Relaxed crystal structures

Mg2Ni3Al2 (I4/mmm), relaxed in r2SCAN:
{"group": "I4/mmm", "cell": {"a": 2.897, "c": 22.952}, "sites": [["Ni", "2a", 0, 0, 0], ["Ni", "4e", 0, 0, 0.1197], ["Al", "4e", 0, 0, 0.4376], ["Mg", "4e", 0, 0, 0.3057]]}

Ni3Ga2Al2 (I4/mmm), relaxed in r2SCAN:
{"group": "I4/mmm", "cell": {"a": 2.954, "c": 19.9}, "sites": [["Ni", "2a", 0, 0, 0], ["Ni", "4e", 0, 0, 0.141], ["Al", "4e", 0, 0, 0.4309], ["Ga", "4e", 0, 0, 0.2942]]}

Ni3In2Al2 (I4/mmm), relaxed in r2SCAN:
{"group": "I4/mmm", "cell": {"a": 2.962, "c": 23.28}, "sites": [["Ni", "2a", 0, 0, 0], ["Ni", "4e", 0, 0, 0.1151], ["Al", "4e", 0, 0, 0.4406], ["In", "4e", 0, 0, 0.3087]]}

Ni3Cd2Al2 (I4/mmm), relaxed in r2SCAN:
{"group": "I4/mmm", "cell": {"a": 2.904, "c": 23.032}, "sites": [["Ni", "2a", 0, 0, 0], ["Ni", "4e", 0, 0, 0.1183], ["Al", "4e", 0, 0, 0.4383], ["Cd", "4e", 0, 0, 0.3025]]}

Li2Ni2Al3 (I4/mmm), relaxed in r2SCAN:
{"group": "I4/mmm", "cell": {"a": 2.879, "c": 22.885}, "sites": [["Al", "2a", 0, 0, 0], ["Al", "4e", 0, 0, 0.1243], ["Ni", "4e", 0, 0, 0.4381], ["Li", "4e", 0, 0, 0.2946]]}

Li2Ni3Al2 (I4/mmm), relaxed in r2SCAN:
{"group": "I4/mmm", "cell": {"a": 2.827, "c": 21.964}, "sites": [["Ni", "2a", 0, 0, 0], ["Ni", "4e", 0, 0, 0.1289], ["Al", "4e", 0, 0, 0.433], ["Li", "4e", 0, 0, 0.2996]]}

LiMgNi3Al2 (I4mm), relaxed in r2SCAN:
{"group": "I4mm", "cell": {"a": 2.89, "c": 21.758}, "sites": [["Ni", "2a", 0, 0, 0], ["Ni", "2a", 0, 0, 0.1267], ["Ni", "2a", 0, 0, 0.8731], ["Al", "2a", 0, 0, 0.5652], ["Al", "2a", 0, 0, 0.4333], ["Mg", "2a", 0, 0, 0.7035], ["Li", "2a", 0, 0, 0.3039]]}

LiMgNi2Al3 (I4mm), relaxed in r2SCAN:
{"group": "I4mm", "cell": {"a": 2.909, "c": 23.488}, "sites": [["Al", "2a", 0, 0, 0], ["Al", "2a", 0, 0, 0.1193], ["Al", "2a", 0, 0, 0.8813], ["Ni", "2a", 0, 0, 0.5614], ["Ni", "2a", 0, 0, 0.4394], ["Mg", "2a", 0, 0, 0.7096], ["Li", "2a", 0, 0, 0.3028]]}

Ni3Al2Te2 (R-3m), relaxed in PBEsol:
{"group": "R-3m", "cell": {"a": 4.04, "c": 24.944}, "sites": [["Ni", "3a", 0, 0, 0], ["Ni", "6c", 0, 0, 0.3956], ["Al", "6c", 0, 0, 0.2989], ["Te", "6c", 0, 0, 0.1087]]}

Ni3Al2Sb2 (R-3m), relaxed in PBEsol:
{"group": "R-3m", "cell": {"a": 4.016, "c": 24.674}, "sites": [["Ni", "3a", 0, 0, 0], ["Ni", "6c", 0, 0, 0.396], ["Al", "6c", 0, 0, 0.2976], ["Sb", "6c", 0, 0, 0.1112]]}

Ni3Al2Ge2 (R-3m), relaxed in PBEsol:
{"group": "R-3m", "cell": {"a": 4.048, "c": 19.479}, "sites": [["Ni", "3a", 0, 0, 0], ["Ni", "6c", 0, 0, 0.2479], ["Al", "6c", 0, 0, 0.3762], ["Ge", "6c", 0, 0, 0.125]]}

Ni3Hg2Al2 (I4/mmm), relaxed in r2SCAN:
{"group": "I4/mmm", "cell": {"a": 2.923, "c": 23.37}, "sites": [["Ni", "2a", 0, 0, 0], ["Ni", "4e", 0, 0, 0.1157], ["Al", "4e", 0, 0, 0.4399], ["Hg", "4e", 0, 0, 0.305]]}

Mg3Ni3Al2 (P4/mmm), relaxed in r2SCAN:
{"group": "P4/mmm", "cell": {"a": 2.92, "c": 13.826}, "sites": [["Ni", "1a", 0, 0, 0], ["Al", "2h", 0.5, 0.5, 0.1028], ["Ni", "2g", 0, 0, 0.1969], ["Mg", "2h", 0.5, 0.5, 0.3195], ["Mg", "1b", 0, 0, 0.5]]}

LiMg2Ni3Al2 (P4/mmm), relaxed in r2SCAN:
{"group": "P4/mmm", "cell": {"a": 2.904, "c": 13.605}, "sites": [["Ni", "1a", 0, 0, 0], ["Al", "2h", 0.5, 0.5, 0.1049], ["Ni", "2g", 0, 0, 0.2018], ["Mg", "2h", 0.5, 0.5, 0.3268], ["Li", "1b", 0, 0, 0.5]]}

Ni2In2Al (P-3m1), relaxed in PBEsol:
{"group": "P-3m1", "cell": {"a": 4.161, "c": 5.311}, "sites": [["Al", "1a", 0, 0, 0], ["Ni", "2d", "1/3", "2/3", 0.13], ["In", "2d", "1/3", "2/3", 0.6494]]}

Ni2AlSn2 (P-3m1), relaxed in PBEsol:
{"group": "P-3m1", "cell": {"a": 4.217, "c": 5.35}, "sites": [["Al", "1a", 0, 0, 0], ["Ni", "2d", "1/3", "2/3", 0.1497], ["Sn", "2d", "1/3", "2/3", 0.6657]]}

Mg3Ni3Al2 (R-3m), relaxed in r2SCAN:
{"group": "R-3m", "cell": {"a": 9.926, "c": 12.344}, "sites": [["Mg", "3a", 0, 0, 0], ["Mg", "6c", 0, 0, 0.3622], ["Mg", "18h", 0.1629, 0.8371, 0.7108], ["Ni", "9e", 0.5, 0, 0], ["Ni", "18h", 0.083, 0.917, 0.1695], ["Al", "18g", 0.2625, 0, 0.5]]}

Mg3Ni3Al2 (P4/mmm), relaxed in r2SCAN:
{"group": "P4/mmm", "cell": {"a": 2.937, "c": 27.306}, "sites": [["Ni", "1a", 0, 0, 0], ["Al", "2h", 0.5, 0.5, 0.0507], ["Ni", "2g", 0, 0, 0.1006], ["Al", "2h", 0.5, 0.5, 0.153], ["Ni", "2g", 0, 0, 0.2003], ["Mg", "2h", 0.5, 0.5, 0.2615], ["Mg", "2g", 0, 0, 0.3517], ["Mg", "2h", 0.5, 0.5, 0.4422], ["Ni", "1b", 0, 0, 0.5]]}
